Relaxed structures: AlAs0.25P0.75/AlP on AlAs0.25P0.75(001)

Each layer is strained to the substrate's lattice, and an alloy is one quasirandom cell.

A superlattice of the two layers (Al48As6P42), relaxed in r2SCAN:
96
Lattice="7.798 0 0 0 7.798 0 0 0 32.7666" pbc="T T T"
Al 7.755 0 0.678
Al 3.902 3.908 0.7
Al 7.795 3.898 0.716
Al 3.941 7.789 0.662
P 1.958 3.906 2.065
P 5.84 3.904 2.068
As 1.957 7.793 2.065
P 5.84 7.792 2.069
Al 1.993 1.991 3.449
Al 5.806 1.951 3.415
Al 5.845 5.846 3.439
Al 1.952 5.809 3.473
P 3.908 1.956 4.835
As 7.79 1.955 4.829
P 3.907 5.842 4.813
P 7.79 5.842 4.809
Al 3.905 3.912 6.186
Al 7.792 3.949 6.22
Al 0 7.747 6.211
Al 3.899 7.785 6.178
P 1.957 3.924 7.554
P 5.841 3.924 7.553
P 1.957 7.773 7.553
P 5.841 7.773 7.552
Al 1.949 1.949 8.87
Al 5.849 1.955 8.862
Al 5.843 5.843 8.944
Al 1.955 5.849 8.951
As 3.905 1.958 10.312
As 7.792 1.958 10.312
P 3.905 5.841 10.305
P 7.792 5.841 10.307
Al 7.796 3.944 11.731
Al 3.901 3.951 11.722
Al 3.939 7.747 11.688
Al 7.757 7.754 11.697
P 1.956 3.926 13.086
P 5.842 3.923 13.086
As 1.955 7.776 13.09
P 5.842 7.774 13.089
Al 1.992 1.994 14.45
Al 5.807 1.953 14.412
Al 1.951 5.808 14.518
Al 5.846 5.845 14.479
P 3.91 1.958 15.832
As 7.789 1.957 15.83
P 3.909 5.841 15.852
P 7.788 5.84 15.852
Al 3.9 0.002 17.193
Al 3.909 3.898 17.208
Al 7.788 3.935 17.245
Al -0.001 7.762 17.23
P 1.959 3.904 18.568
P 5.839 3.904 18.587
P 1.959 7.793 18.565
P 5.839 7.793 18.568
Al 1.951 1.949 19.917
Al 5.847 1.946 19.924
Al 1.959 5.849 19.927
Al 5.839 5.853 19.933
P 0.002 1.948 21.273
P 3.897 1.948 21.276
P 0.002 5.85 21.272
P 3.897 5.85 21.291
Al 0.001 0 22.628
Al 3.898 0.003 22.635
Al 0 3.899 22.627
Al 3.899 3.896 22.633
P 1.948 0.001 23.984
P 5.85 0.001 23.984
P 1.948 3.898 23.984
P 5.85 3.898 23.984
Al 1.949 1.949 25.336
Al 5.849 1.949 25.338
Al 1.949 5.849 25.336
Al 5.849 5.848 25.337
P 0.001 1.948 26.689
P 3.897 1.948 26.69
P 0.001 5.85 26.69
P 3.897 5.85 26.69
Al 0.001 0.001 28.046
Al 3.898 0 28.048
Al 0.004 3.898 28.039
Al 3.895 3.899 28.041
P 1.948 0.001 29.404
P 5.85 0.001 29.4
P 1.948 3.897 29.4
P 5.85 3.897 29.381
Al 5.849 1.96 30.746
Al 5.853 5.838 30.737
Al 1.949 1.95 30.762
Al 1.945 5.847 30.752
P 3.907 1.959 32.105
P 7.789 1.959 32.109
P 3.907 5.838 32.089
P 7.79 5.838 32.109
